Relaxed point defects in NaHf2Cu3O6 (C2/m)

Each is one defect in a periodic cell, named by the atoms that it adds and removes. Nearby atoms may have rearranged, and its site needn't be the most stable one. Unless it was free, the lattice is the bulk crystal's, which may come from another functional.

Hf in place of one O atom (Cu15Hf11Na5O29, charge +2), loosely relaxed in r2SCAN:
60
Lattice="-7.5942 0 5.7925 0 9.8725 0 -6.6289 4.9363 -5.7699" pbc="T T T"
Hf -6.692 8.215 -5.686
O -7.376 9.873 -4.654
O -7.722 12.948 -4.703
O -7.714 6.761 -4.608
Cu -4.613 7.896 -2.936
Cu -10.398 11.72 -2.88
Cu -4.667 11.865 -2.86
Cu -7.491 12.777 -2.915
Cu -7.547 7.022 -2.815
Cu -10.299 8.035 -2.763
Cu -7.679 9.827 -2.846
Cu -4.53 4.825 -2.73
O -10.978 4.909 -1.234
Na -8.581 4.966 -1.197
O -1.761 6.797 -1.094
O -4.603 7.916 -1.115
O -2.166 9.882 -1.055
O -7.382 12.909 -1.104
O -1.783 3.006 -0.982
O -5.059 4.922 -0.982
O -7.473 6.932 -0.986
O -7.851 9.837 -1.015
O -10.329 11.728 -1.043
O -4.612 11.814 -1.021
O -10.211 8 -0.904
Na -5.661 9.86 -0.271
Hf -11.445 6.635 -0.195
Hf -8.476 11.504 -0.077
Hf -11.431 13.11 -0.124
Na -2.868 4.922 -0.014
Hf -0.052 6.563 0.02
Hf -2.87 8.199 -0.024
Na -0.107 9.865 0.008
Hf -2.889 1.627 0.094
Hf -5.707 3.305 0.137
Hf -5.71 6.589 0.054
Na -11.388 9.872 0.141
Hf -8.472 8.269 0.275
O -9.486 3.269 1.014
O -12.436 7.936 1.044
O -3.674 9.82 1.001
O -6.529 4.968 1.138
O -3.908 6.766 1.077
O -6.615 8.154 1.091
O -9.274 10.032 1.115
O -6.806 11.716 1.098
O -12.435 11.807 1.098
O -3.931 3.078 1.189
O -11.532 5.007 1.273
Hf -9.608 5.101 1.846
Cu -4.242 9.786 2.72
Cu -9.248 7.438 2.837
Cu -6.77 1.738 2.913
Cu -6.759 4.954 2.945
Cu -6.699 8.166 2.919
Cu -9.497 9.96 2.927
Cu -9.547 2.695 2.967
O -6.643 1.783 4.736
O -6.915 4.91 4.76
O -6.609 8.067 4.759

Hf in place of one O atom (Cu15Hf11Na5O29, charge +4), loosely relaxed in r2SCAN:
60
Lattice="-7.5942 0 5.7925 0 9.8725 0 -6.6289 4.9363 -5.7699" pbc="T T T"
O -7.763 6.923 -4.863
O -7.277 9.886 -4.724
O -7.74 12.97 -4.749
Cu -7.579 6.957 -3.007
Cu -4.74 8.035 -2.94
Cu -7.47 9.928 -2.9
Cu -4.818 11.81 -2.91
Cu -7.531 12.903 -2.926
Cu -4.949 4.978 -2.759
Cu -10.396 7.81 -2.764
Cu -10.424 11.91 -2.841
O -1.874 3.362 -1.384
O -1.811 6.77 -1.17
O -7.416 6.914 -1.164
O -4.643 7.995 -1.123
O -2.219 9.898 -1.149
O -7.786 9.95 -1.084
O -4.637 11.833 -1.093
O -7.428 12.915 -1.084
O -10.781 4.988 -1.045
O -4.941 4.959 -0.954
O -10.273 11.809 -1.002
O -10.244 7.871 -0.893
Na -8.477 4.987 -0.572
Hf -2.876 8.207 -0.085
Hf -8.422 8.337 -0.067
Na -5.66 9.904 -0.073
Na -0.142 9.903 -0.09
Hf -11.44 13.147 -0.094
Hf -2.948 1.621 0.015
Hf -5.701 6.626 0.031
Hf -0.057 6.617 -0.038
Na -11.381 9.9 -0.007
Hf -8.481 11.544 0.01
Hf -5.708 3.328 0.079
Hf -11.416 6.603 0.101
Na -2.897 4.957 0.495
O -6.547 4.986 1.011
O -12.497 8.079 1.034
O -9.257 9.899 1.047
O -3.587 9.894 1.044
O -6.764 1.855 1.141
O -3.958 6.897 1.11
O -6.76 8.088 1.068
O -12.463 11.795 1.053
O -3.97 3.02 1.176
O -9.53 3.19 1.281
O -11.638 4.881 1.405
Cu -9.267 6.994 2.588
Hf -9.964 4.501 2.716
Cu -6.975 5.09 2.778
Cu -9.555 9.711 2.839
Cu -6.492 1.692 2.941
Cu -6.706 8.125 2.886
Cu -3.948 9.913 2.868
Cu -8.863 2.107 2.985
O -6.966 4.999 4.598
O -6.573 8.121 4.714
O -6.495 1.779 4.778
Hf -7.598 3.372 5.688

Hf in place of one O atom (Cu15Hf11Na5O29, charge -2), loosely relaxed in r2SCAN:
60
Lattice="-7.5942 0 5.7925 0 9.8725 0 -6.6289 4.9363 -5.7699" pbc="T T T"
O -7.677 6.817 -4.71
O -7.413 9.917 -4.669
O -7.773 12.951 -4.654
Cu -3.8 12.512 -3.161
Cu -4.529 5.101 -3.101
Cu -7.37 6.905 -2.93
Cu -4.628 7.484 -2.94
Cu -7.748 9.941 -2.858
Cu -7.596 12.697 -2.872
Cu -10.544 7.923 -2.765
Cu -10.319 11.651 -2.739
Na -8.63 4.921 -1.275
O -4.499 11.861 -1.179
O -5.003 4.947 -1.077
O -11.097 5.041 -1.054
O -7.413 6.824 -1.099
O -7.373 12.751 -1.077
O -1.856 6.865 -1.047
O -4.646 7.961 -1.014
O -7.912 9.911 -1.017
O -2.172 9.871 -0.982
O -1.924 3.243 -0.883
O -10.363 7.974 -0.929
O -10.296 11.592 -0.894
Na -5.684 9.917 -0.35
Hf -5.648 3.28 -0.061
Hf -11.418 13.073 -0.073
Hf -2.888 1.693 0.028
Hf -0.032 6.585 0.008
Hf -8.502 8.249 -0.026
Na -2.904 4.972 0.138
Hf -5.709 6.499 0.098
Hf -2.948 8.254 0.078
Na -11.396 9.904 0.118
Na -0.111 9.87 0.082
Hf -11.502 6.663 0.211
O -9.325 3.67 0.342
Hf -8.496 11.597 0.361
O -12.522 8.235 1.034
O -6.569 11.564 1.041
O -12.538 11.744 1.036
O -6.349 4.872 1.135
O -9.473 6.588 1.071
O -6.789 8.01 1.095
O -3.701 9.906 1.11
O -3.964 3.046 1.178
O -3.945 6.788 1.203
O -9.225 9.751 1.151
Hf -9.674 4.639 1.96
Cu -7.225 4.263 2.827
Cu -4.393 9.999 2.846
Cu -9.652 7.122 2.925
Cu -6.73 8.256 2.914
Cu -6.633 1.719 2.954
Cu -9.46 9.905 2.977
Cu -8.992 2.497 3.11
O -6.894 5.035 4.707
O -6.643 8.142 4.744
O -6.607 1.737 4.87
Hf -7.634 3.379 5.673

Hf in place of one O atom (Cu15Hf11Na5O29, charge -4), loosely relaxed in r2SCAN:
60
Lattice="-7.5942 0 5.7925 0 9.8725 0 -6.6289 4.9363 -5.7699" pbc="T T T"
Na -6.697 4.934 -5.69
Hf -6.682 11.473 -5.67
O -7.707 6.745 -4.653
O -7.732 13.019 -4.636
O -7.433 9.872 -4.534
Cu -4.577 4.918 -3.191
Cu -3.925 7.211 -3.145
Cu -3.815 12.487 -3.149
Cu -7.519 6.962 -2.88
Cu -7.556 12.769 -2.868
Cu -10.398 11.653 -2.754
Cu -10.462 8.084 -2.735
Cu -7.814 9.881 -2.73
O -11.312 4.939 -1.151
Na -8.601 4.947 -1.22
O -5.041 4.925 -1.162
O -7.379 6.957 -1.082
O -4.528 7.897 -1.136
O -4.53 11.824 -1.121
O -7.382 12.792 -1.076
O -2.122 9.874 -0.951
O -1.861 6.704 -0.861
O -10.393 8.187 -0.9
O -7.961 9.886 -0.896
O -10.384 11.569 -0.915
O -1.93 3.213 -0.805
Na -5.726 9.869 -0.32
Hf -5.657 3.306 -0.034
Hf -0.06 3.35 0.01
Hf -5.671 6.548 -0.022
Hf -11.48 6.696 -0.014
Hf -2.908 8.208 0.029
Hf -11.473 13.056 -0.035
Hf -2.906 1.662 0.051
Na -2.913 4.951 0.157
Na -11.431 9.885 0.216
O -9.445 3.636 0.333
O -9.442 6.254 0.345
Hf -8.547 8.154 0.305
Hf -8.545 11.618 0.306
O -6.619 8.094 1.041
O -6.617 11.634 1.042
O -6.282 4.933 1.098
O -12.551 8.11 1.067
O -3.727 9.866 1.088
O -12.533 11.685 1.113
O -3.963 3.057 1.204
O -3.944 6.806 1.185
O -9.288 9.895 1.166
Hf -9.718 4.94 1.848
Cu -7.35 4.555 2.82
Cu -4.424 9.873 2.8
Cu -6.762 1.847 2.917
Cu -6.817 8.126 2.91
Cu -9.14 7.297 3.036
Cu -9.385 9.933 3.011
Cu -9.062 2.711 3.095
O -6.696 1.797 4.794
O -6.907 4.975 4.826
O -6.691 8.033 4.78

Hf in place of one O atom (Cu15Hf11Na5O29, charge +3, atomic moments summing to 0.7 μB), loosely relaxed in r2SCAN:
60
Lattice="-7.5942 0 5.7925 0 9.8725 0 -6.6289 4.9363 -5.7699" pbc="T T T"
O -7.377 9.892 -4.703
O -7.739 12.929 -4.731
O -7.721 6.792 -4.642
Cu -4.678 7.934 -2.917
Cu -7.651 9.862 -2.889
Cu -10.392 11.743 -2.869
Cu -4.717 11.833 -2.872
Cu -7.51 12.765 -2.935
Cu -7.563 7.014 -2.842
Cu -10.329 7.975 -2.764
Cu -4.566 4.912 -2.724
O -1.762 6.824 -1.186
O -10.863 4.942 -1.141
Na -8.508 4.956 -1.132
O -4.637 7.932 -1.099
O -7.839 9.862 -1.056
O -2.19 9.885 -1.07
O -7.386 12.887 -1.115
O -1.798 3.014 -1.035
O -5.058 4.934 -0.978
O -7.466 6.93 -1.011
O -10.319 11.746 -1.028
O -4.612 11.809 -1.039
O -10.226 7.96 -0.901
Na -5.656 9.873 -0.205
Hf -11.464 6.643 -0.108
Hf -8.468 11.508 -0.065
Hf -11.423 13.117 -0.104
Hf -0.07 3.298 0.049
Na -2.887 4.927 0.041
Hf -0.057 6.584 -0.029
Hf -2.883 8.198 -0.042
Na -0.134 9.874 -0.006
Hf -2.902 1.625 0.097
Hf -5.701 3.295 0.113
Hf -5.709 6.592 0.077
Na -11.39 9.878 0.143
Hf -8.451 8.315 0.158
O -3.648 9.822 1.032
O -9.496 3.194 1.101
O -6.572 4.951 1.106
O -3.914 6.776 1.086
O -12.474 7.977 1.062
O -6.666 8.132 1.106
O -9.249 10.003 1.117
O -6.792 11.71 1.102
O -12.455 11.813 1.087
O -3.942 3.072 1.186
O -11.472 5.003 1.327
Hf -9.564 4.998 2.026
Cu -9.378 7.427 2.702
Cu -4.127 9.834 2.792
Cu -6.711 1.721 2.918
Cu -6.745 4.955 2.913
Cu -6.69 8.185 2.922
Cu -9.498 9.922 2.92
Cu -9.524 2.555 2.968
O -6.605 1.782 4.749
O -6.916 4.92 4.717
O -6.584 8.106 4.751

Hf in place of one O atom (Cu15Hf11Na5O29, charge +1, atomic moments summing to 0.7 μB), loosely relaxed in r2SCAN:
60
Lattice="-7.5942 0 5.7925 0 9.8725 0 -6.6289 4.9363 -5.7699" pbc="T T T"
Na -6.697 4.937 -5.701
Hf -6.69 8.218 -5.704
Hf -6.678 11.499 -5.713
O -7.706 12.976 -4.679
O -7.726 6.785 -4.601
O -7.373 9.868 -4.63
Cu -4.54 7.887 -2.968
Cu -10.411 11.717 -2.878
Cu -4.632 11.876 -2.864
Cu -7.488 12.793 -2.896
Cu -4.526 4.784 -2.758
Cu -7.588 7.015 -2.8
Cu -10.28 8.067 -2.78
Cu -7.701 9.81 -2.822
O -10.953 4.911 -1.262
Na -8.577 4.939 -1.143
O -4.569 7.91 -1.14
O -7.391 12.882 -1.086
O -1.791 3.024 -0.991
O -5.071 4.91 -1.008
O -1.763 6.776 -1.025
O -7.487 6.906 -0.974
O -7.869 9.827 -0.991
O -2.132 9.882 -1.036
O -10.322 11.719 -1.04
O -4.614 11.805 -1.023
O -10.206 8.032 -0.929
Na -5.678 9.854 -0.279
Hf -11.434 6.647 -0.221
Hf -11.435 13.123 -0.14
Na -2.869 4.922 -0.045
Hf -5.7 6.594 0.03
Hf -2.859 8.197 -0.017
Hf -8.487 11.477 -0.045
Hf -2.884 1.634 0.079
Hf -5.709 3.31 0.135
Na -11.396 9.877 0.097
Hf -8.519 8.192 0.342
O -9.496 3.321 0.999
O -12.437 7.967 1.016
O -3.68 9.83 0.982
O -6.473 4.977 1.134
O -3.903 6.768 1.077
O -6.575 8.166 1.053
O -9.301 9.994 1.125
O -6.802 11.711 1.107
O -12.42 11.801 1.096
O -3.927 3.086 1.175
O -11.65 4.981 1.182
Hf -9.69 5.158 1.856
Cu -4.222 9.78 2.703
Cu -6.818 1.722 2.922
Cu -6.823 5.063 2.933
Cu -9.047 7.397 2.918
Cu -6.637 8.135 2.897
Cu -9.498 9.938 2.94
Cu -9.628 2.715 2.953
O -6.693 1.777 4.74
O -6.931 4.93 4.765
O -6.613 8.055 4.753

Hf in place of one O atom (Cu15Hf11Na5O29, charge +5, atomic moments summing to 0.7 μB), loosely relaxed in r2SCAN:
60
Lattice="-7.5942 0 5.7925 0 9.8725 0 -6.6289 4.9363 -5.7699" pbc="T T T"
O -7.772 6.909 -4.866
O -7.756 12.954 -4.765
O -7.278 9.9 -4.72
Cu -7.57 6.973 -3.022
Cu -4.797 8.036 -2.942
Cu -7.446 9.977 -2.907
Cu -4.827 11.814 -2.909
Cu -7.543 12.867 -2.935
Cu -4.864 5.054 -2.753
Cu -10.39 7.787 -2.766
Cu -10.438 11.929 -2.819
O -1.893 3.341 -1.353
O -1.846 6.708 -1.161
O -7.398 6.921 -1.187
O -2.236 9.888 -1.169
O -10.794 4.959 -1.074
O -4.66 7.993 -1.126
O -7.756 10.012 -1.104
O -4.642 11.84 -1.1
O -7.44 12.902 -1.088
O -4.958 4.973 -0.955
O -10.272 11.826 -0.977
O -10.232 7.841 -0.883
Na -8.472 4.991 -0.743
Hf -8.387 8.401 -0.174
Hf -2.905 8.213 -0.078
Na -5.657 9.923 -0.081
Na -0.182 9.884 -0.094
Hf -2.962 1.624 0.008
Hf -11.503 6.582 -0.023
Hf -5.712 6.628 0.041
Hf -0.043 6.623 -0.026
Na -11.377 9.894 0.008
Hf -11.419 13.148 -0.045
Hf -5.711 3.331 0.06
Hf -8.484 11.569 0.054
Na -2.91 4.975 0.533
O -6.573 4.987 1.009
O -12.492 8.051 1.022
O -9.251 9.858 1.027
O -3.603 9.887 1.027
O -6.749 1.858 1.126
O -3.983 6.917 1.13
O -6.821 8.081 1.074
O -12.466 11.785 1.059
O -3.976 3.017 1.176
O -9.53 3.176 1.334
O -11.523 4.982 1.421
Hf -9.902 4.489 2.786
Cu -7 5.099 2.769
Cu -8.933 6.974 2.795
Cu -9.556 9.661 2.822
Cu -3.983 9.895 2.84
Cu -6.523 1.684 2.914
Cu -6.667 8.159 2.891
Cu -8.922 2.038 3.056
O -6.995 4.986 4.588
O -6.574 1.763 4.744
O -6.55 8.125 4.725
Hf -7.616 3.382 5.734

Hf in place of one O atom (Cu15Hf11Na5O29, charge -1, atomic moments summing to 0.7 μB), loosely relaxed in r2SCAN:
60
Lattice="-7.5942 0 5.7925 0 9.8725 0 -6.6289 4.9363 -5.7699" pbc="T T T"
O -7.682 6.785 -4.693
O -7.402 9.896 -4.655
O -7.768 12.94 -4.668
Cu -3.808 12.545 -3.155
Cu -4.521 5.136 -3.072
Cu -7.432 6.933 -2.91
Cu -4.688 7.689 -2.893
Cu -7.601 12.684 -2.887
Cu -10.519 7.951 -2.791
Cu -7.746 9.931 -2.847
Cu -10.338 11.651 -2.738
Na -8.609 4.912 -1.283
O -4.483 11.873 -1.196
O -11.099 5.015 -1.066
O -5.025 4.976 -1.11
O -7.428 6.841 -1.082
O -7.377 12.745 -1.095
O -1.858 6.843 -1.046
O -4.638 7.93 -1.026
O -10.349 7.985 -0.953
O -7.913 9.926 -1.006
O -2.182 9.865 -0.988
O -1.9 3.211 -0.881
O -10.316 11.585 -0.888
Na -5.678 9.917 -0.365
Hf -5.649 3.282 -0.09
Hf -11.42 13.05 -0.065
Hf -2.897 1.681 0.043
Hf -0.031 6.566 0.012
Hf -8.498 8.269 -0.014
Na -2.904 4.964 0.119
Hf -5.726 6.497 0.116
Hf -11.471 6.652 0.121
Hf -2.939 8.241 0.091
Na -0.106 9.857 0.06
Na -11.406 9.883 0.155
O -9.332 3.679 0.341
Hf -8.482 11.601 0.337
O -6.56 11.582 1.027
O -6.389 4.862 1.111
O -9.501 6.63 1.097
O -6.785 8.026 1.1
O -12.501 8.13 1.085
O -3.713 9.893 1.1
O -12.542 11.735 1.053
O -3.969 3.062 1.156
O -3.956 6.783 1.202
O -9.233 9.78 1.163
Hf -9.642 4.65 1.959
Cu -4.398 9.97 2.834
Cu -6.625 1.723 2.931
Cu -7.179 4.28 2.853
Cu -9.606 7.149 2.94
Cu -6.714 8.247 2.918
Cu -9.465 9.887 2.984
Cu -8.979 2.499 3.108
O -6.889 4.989 4.729
O -6.634 8.111 4.744
O -6.601 1.754 4.843
Hf -7.651 3.351 5.719

Hf in place of one O atom (Cu15Hf11Na5O29, charge -3, atomic moments summing to 0.7 μB), loosely relaxed in r2SCAN:
60
Lattice="-7.5942 0 5.7925 0 9.8725 0 -6.6289 4.9363 -5.7699" pbc="T T T"
Hf -6.694 8.266 -5.702
Hf -6.689 11.464 -5.668
O -7.725 13.016 -4.651
O -7.709 6.722 -4.641
O -7.423 9.865 -4.525
Cu -4.54 4.916 -3.147
Cu -3.933 7.253 -3.131
Cu -3.835 12.483 -3.133
Cu -7.543 6.969 -2.869
Cu -7.576 12.77 -2.877
Cu -10.454 8.086 -2.754
Cu -10.392 11.664 -2.761
Cu -7.815 9.884 -2.724
O -5.044 4.941 -1.167
Na -8.599 4.954 -1.194
O -11.313 4.93 -1.137
O -7.387 6.984 -1.074
O -4.53 7.887 -1.14
O -4.522 11.831 -1.133
O -7.394 12.794 -1.086
O -2.147 9.874 -0.965
O -1.862 6.695 -0.869
O -10.386 8.193 -0.919
O -7.963 9.895 -0.892
O -10.384 11.585 -0.92
O -1.899 3.185 -0.811
Na -5.72 9.869 -0.33
Hf -11.469 6.703 -0.058
Hf -5.661 3.303 -0.049
Hf -5.681 6.552 -0.023
Hf -2.913 8.203 0.037
Na -0.073 9.866 0.045
Hf -11.476 13.041 -0.032
Hf -2.912 1.656 0.063
Na -2.908 4.94 0.152
Na -11.442 9.88 0.184
Hf -8.551 8.182 0.294
Hf -8.537 11.624 0.292
O -9.461 3.647 0.366
O -9.443 6.274 0.371
O -6.613 11.64 1.036
O -6.332 4.925 1.08
O -12.516 8.066 1.082
O -6.64 8.092 1.061
O -3.728 9.86 1.093
O -12.52 11.669 1.103
O -3.969 3.065 1.189
O -3.957 6.802 1.181
O -9.306 9.925 1.163
Hf -9.685 4.953 1.875
Cu -7.267 4.512 2.831
Cu -4.415 9.871 2.81
Cu -6.739 1.835 2.907
Cu -6.777 8.138 2.914
Cu -9.44 9.934 2.999
Cu -9.045 2.697 3.095
Cu -9.134 7.348 3.055
O -6.696 1.816 4.781
O -6.948 4.945 4.811
O -6.688 8.011 4.767

Hf in place of one Na atom (Cu15Hf11Na4O30, charge +2, atomic moments summing to 0.8 μB), loosely relaxed in r2SCAN:
60
Lattice="-7.5942 0 5.7925 0 9.8725 0 -6.6289 4.9363 -5.7699" pbc="T T T"
Hf -6.617 11.48 -5.742
O -7.51 6.508 -4.812
O -7.514 13.237 -4.808
O -7.372 9.866 -4.71
Cu -5.027 4.938 -2.952
Cu -7.428 6.595 -2.939
Cu -4.761 7.982 -2.875
Cu -10.391 8.063 -2.863
Cu -7.617 9.868 -2.898
Cu -10.412 11.68 -2.866
Cu -4.768 11.758 -2.868
Cu -7.42 13.155 -2.937
O -5.034 4.934 -1.107
O -7.456 6.795 -1.103
O -4.58 8.029 -1.05
O -7.838 9.87 -1.091
O -7.456 12.953 -1.102
O -1.757 3.035 -1.01
O -10.701 4.936 -0.991
O -1.75 6.836 -1.007
O -10.342 7.995 -1.039
O -1.977 9.872 -0.984
O -4.576 11.716 -1.045
O -10.343 11.755 -1.043
Na -2.874 4.934 -0.124
Hf -5.707 3.295 0.012
Na -8.511 4.937 -0.002
Hf -5.709 6.575 0.01
Hf -8.507 8.24 0.005
Hf -14.209 8.265 0.031
Na -5.703 9.872 -0.027
Hf -8.507 11.505 -0.003
Hf -2.894 1.664 0.081
Hf -11.317 6.61 0.069
Hf -2.897 8.207 0.071
Na -11.352 9.874 0.064
Hf -11.319 13.136 0.072
O -12.425 4.937 0.974
O -9.591 3.087 1.118
O -3.882 3.117 1.086
O -6.372 4.936 1.096
O -9.591 6.78 1.12
O -3.879 6.751 1.08
O -12.452 8.023 1.084
O -6.754 8.009 1.063
O -9.25 9.875 1.051
O -3.568 9.87 1.107
O -12.446 11.72 1.091
O -6.756 11.733 1.062
Cu -6.854 1.283 2.881
Cu -9.432 3.018 2.944
Cu -6.609 4.941 2.909
Cu -9.433 6.867 2.947
Cu -6.851 8.579 2.886
Cu -9.079 9.862 2.931
Cu -3.886 9.871 2.932
O -6.87 4.941 4.727
O -6.594 1.724 4.783
O -6.597 8.141 4.791
Hf -7.579 9.87 5.467

Hf in place of one Cu atom (Cu14Hf11Na5O30, charge +3), loosely relaxed in r2SCAN:
60
Lattice="-7.5942 0 5.7925 0 9.8725 0 -6.6289 4.9363 -5.7699" pbc="T T T"
O -7.59 9.875 -4.729
O -7.64 6.811 -4.639
O -7.642 12.937 -4.639
Hf -9.132 9.871 -3.569
Cu -5.034 4.94 -2.887
Cu -10.409 4.938 -2.817
Cu -7.446 6.633 -2.837
Cu -4.677 7.859 -2.752
Cu -4.687 11.89 -2.754
Cu -7.427 13.113 -2.84
O -8.37 9.872 -1.614
O -1.656 2.96 -1.113
O -5.1 4.94 -1.051
Na -2.798 4.935 -1.068
O -1.655 6.912 -1.113
O -2.076 9.874 -1.068
O -7.416 3.134 -1.016
O -10.681 4.937 -0.996
O -7.41 6.737 -1.015
O -10.412 7.985 -1.028
O -10.413 11.756 -1.024
O -4.521 7.917 -0.893
O -4.518 11.834 -0.896
Hf -8.564 8.226 -0.127
Hf -8.562 11.513 -0.125
Hf -2.723 1.623 0.031
Hf -14.155 8.198 0.037
Hf -2.723 8.253 0.026
Hf -14.154 11.549 0.037
Hf -5.707 3.317 0.083
Na -8.522 4.936 0.108
Hf -11.379 6.561 0.122
Hf -5.704 6.559 0.092
Na -5.565 9.873 0.102
Hf -11.379 13.186 0.116
Na -11.354 9.873 0.252
O -9.541 3.015 1.047
O -9.539 6.854 1.049
O -6.746 8.085 1.031
O -9.068 9.87 1.017
O -6.746 11.666 1.031
O -12.15 4.935 1.143
O -3.458 9.873 1.136
O -3.594 3.42 1.213
O -6.285 4.935 1.234
O -3.596 6.451 1.214
O -12.472 7.973 1.209
O -12.47 11.772 1.206
Cu -6.601 1.811 2.87
Cu -9.336 2.861 2.853
Cu -9.351 7.018 2.856
Cu -6.594 8.061 2.868
Cu -9.303 9.871 2.878
Cu -4.089 2.866 2.95
Cu -6.475 4.934 3.048
Cu -4.094 6.997 2.953
O -6.48 1.881 4.715
O -6.482 7.992 4.713
O -6.802 4.937 4.859
Na -7.535 9.874 5.724

Hf in place of one Cu atom (Cu14Hf11Na5O30, charge +2, atomic moments summing to 0.8 μB), loosely relaxed in r2SCAN:
60
Lattice="-7.5942 0 5.7925 0 9.8725 0 -6.6289 4.9363 -5.7699" pbc="T T T"
O -7.573 9.866 -4.703
O -7.639 6.814 -4.622
O -7.626 12.958 -4.65
Hf -9.161 9.888 -3.57
Cu -4.997 4.958 -2.855
Cu -7.394 13.121 -2.859
Cu -10.425 4.949 -2.83
Cu -7.417 6.63 -2.811
Cu -4.64 11.878 -2.772
Cu -4.692 7.848 -2.72
O -8.37 9.874 -1.614
O -1.653 2.969 -1.105
O -1.627 6.919 -1.128
O -2.07 9.875 -1.076
O -10.355 11.776 -1.066
O -7.41 3.105 -1.045
O -10.689 4.951 -1.005
O -5.075 4.977 -1.014
Na -2.792 4.963 -1.01
O -7.375 6.737 -0.985
O -10.434 7.969 -1.031
O -4.543 7.905 -0.856
O -4.504 11.819 -0.912
Hf -8.555 8.225 -0.169
Hf -8.565 11.512 -0.113
Hf -2.717 1.613 0.033
Hf -5.712 3.326 0.045
Na -14.165 4.938 -0.018
Hf -14.153 8.21 0.045
Hf -2.724 8.23 0.021
Na -8.519 4.936 0.069
Hf -11.382 6.557 0.145
Na -5.564 9.877 0.117
Hf -14.143 11.55 0.053
Hf -11.364 13.174 0.061
Na -11.342 9.866 0.215
Hf -5.686 6.566 0.267
O -9.541 3.023 1.05
O -9.537 6.855 1.038
O -6.809 8.161 1.001
O -9.095 9.866 1.002
O -6.733 11.668 1.035
O -3.461 6.418 1.129
O -3.447 9.866 1.129
O -3.596 3.413 1.206
O -12.12 4.914 1.162
O -6.413 4.859 1.183
O -12.473 7.973 1.231
O -12.432 11.758 1.188
Cu -9.322 7.019 2.842
Cu -6.598 1.788 2.878
Cu -9.359 2.862 2.859
Cu -4.087 2.859 2.944
Cu -4.464 6.823 2.936
Cu -6.627 8.019 2.861
Cu -9.297 9.868 2.868
Cu -6.373 5.153 3.035
O -6.484 1.88 4.728
O -6.513 8.025 4.742
O -6.807 4.942 4.864

Na in place of one Hf atom (Cu30Hf19Na11O60, charge -3), relaxed in r2SCAN:
120
Lattice="3.7842 9.8725 5.7744 3.7842 -9.8725 5.7744 10.4388 -4.9363 -5.797" pbc="T T T"
Cu 9.488 -6.738 -2.904
Cu 9.41 -3.189 -2.867
O 12.418 -7.958 -1.097
O 9.588 -6.758 -1.078
O 6.419 -4.922 -1.097
O 12.067 -4.885 -1.091
O 6.757 -1.834 -1.065
O 12.432 -1.811 -1.051
O 9.242 -0.001 -1.054
O 12.444 1.854 -1.075
O 9.596 -3.069 -1.047
Na 14.222 -14.708 -0.019
Na 14.22 -11.497 -0.02
Na 11.451 -9.893 -0.012
Hf 8.551 -8.221 -0.015
Hf 11.406 -6.55 -0.005
Na 8.544 -4.924 -0.021
Hf 5.69 -3.283 -0.017
Hf 11.378 -3.267 -0.004
Hf 2.864 -1.602 -0.013
Hf 8.534 -1.629 -0.002
Na 5.695 0.014 -0.011
Na 11.383 0.027 -0.024
Hf 8.539 1.66 -0.015
Hf 11.365 3.336 -0.013
O 10.32 -7.995 1.042
O 7.481 -6.761 1.035
O 13.152 -6.641 1.026
O 4.994 -4.932 1.032
O 4.731 1.818 1.039
O 10.321 1.836 1.043
O 7.498 3.115 1.043
O 13.159 3.109 1.044
O 10.564 4.884 1.035
O 13 -13.151 1.135
O 10.262 -11.711 1.065
O 13.413 -9.612 1.133
O 10.649 -4.893 1.064
O 7.474 -3.085 1.056
O 13.169 -3.057 1.054
O 4.641 -1.859 1.065
O 10.319 -1.809 1.063
O 2.17 -0.017 1.082
O 7.815 0.014 1.067
O 13.519 0.028 1.053
Cu 13.272 -6.741 2.847
Cu 15.977 -1.822 2.836
Cu 10.41 -11.717 2.882
Cu 7.61 -9.872 2.885
Cu 13.201 -9.742 2.901
Cu 10.46 -8.006 2.865
Cu 16.115 -7.98 2.874
Cu 7.602 -6.779 2.864
Cu 10.417 -4.904 2.882
Cu 16.106 -4.906 2.861
Cu 4.814 -4.804 2.852
Cu 7.543 -3.083 2.885
Cu 13.247 -3.08 2.887
Cu 1.886 -3.046 2.878
Cu 4.748 -1.805 2.898
Cu 10.412 -1.82 2.889
Cu 1.898 0.026 2.891
Cu 7.574 0.029 2.881
Cu 13.296 0.003 2.874
Cu 4.756 1.857 2.864
Cu 10.434 1.851 2.866
Cu 2.034 3.111 2.916
Cu 7.597 3.126 2.866
Cu 4.707 4.939 2.877
Cu 10.404 4.937 2.852
Cu 7.564 6.796 2.885
O 4.996 -8.22 4.619
O 4.592 -4.679 4.618
O 15.969 -1.855 4.619
O 7.435 -9.929 4.705
O 10.558 -8.004 4.691
O 7.737 -6.779 4.683
O 13.382 -6.801 4.678
O 15.841 -4.951 4.669
O 10.171 -4.907 4.696
O 7.673 -3.059 4.709
O 13.266 -3.115 4.712
O 10.496 -1.817 4.713
O 4.853 -1.708 4.72
O 7.361 0.046 4.697
O 13.016 0.012 4.686
O 4.844 1.88 4.698
O 10.543 1.854 4.691
O 7.696 3.129 4.691
O 4.492 4.963 4.699
O 7.694 6.766 4.71
O 4.854 8.041 4.709
Na 12.299 -4.923 5.743
Hf 6.577 -8.184 5.762
Hf 9.459 -6.585 5.775
Na 6.55 -4.952 5.777
Hf 3.782 -3.329 5.772
Hf 9.446 -3.275 5.773
Hf 15.207 -3.246 5.76
Hf 6.596 -1.61 5.759
Hf 12.318 -1.649 5.753
Na 3.785 0.039 5.77
Na 9.476 0.019 5.782
Hf 6.634 1.675 5.762
Hf 3.786 3.324 5.773
Hf 9.488 3.309 5.751
Na 6.63 4.962 5.782
Hf 3.786 6.617 5.775
O 8.761 -4.925 6.839
O 11.218 -3.061 6.838
O 5.578 -3.013 6.85
O 8.407 -1.816 6.833
O 11.604 0.033 6.835
O 5.935 0.059 6.843
O 8.418 1.878 6.8
O 5.579 3.132 6.802
O 5.569 6.793 6.828
O 5.82 -6.791 6.906
Cu 8.591 1.752 8.621
Cu 8.521 -1.8 8.658
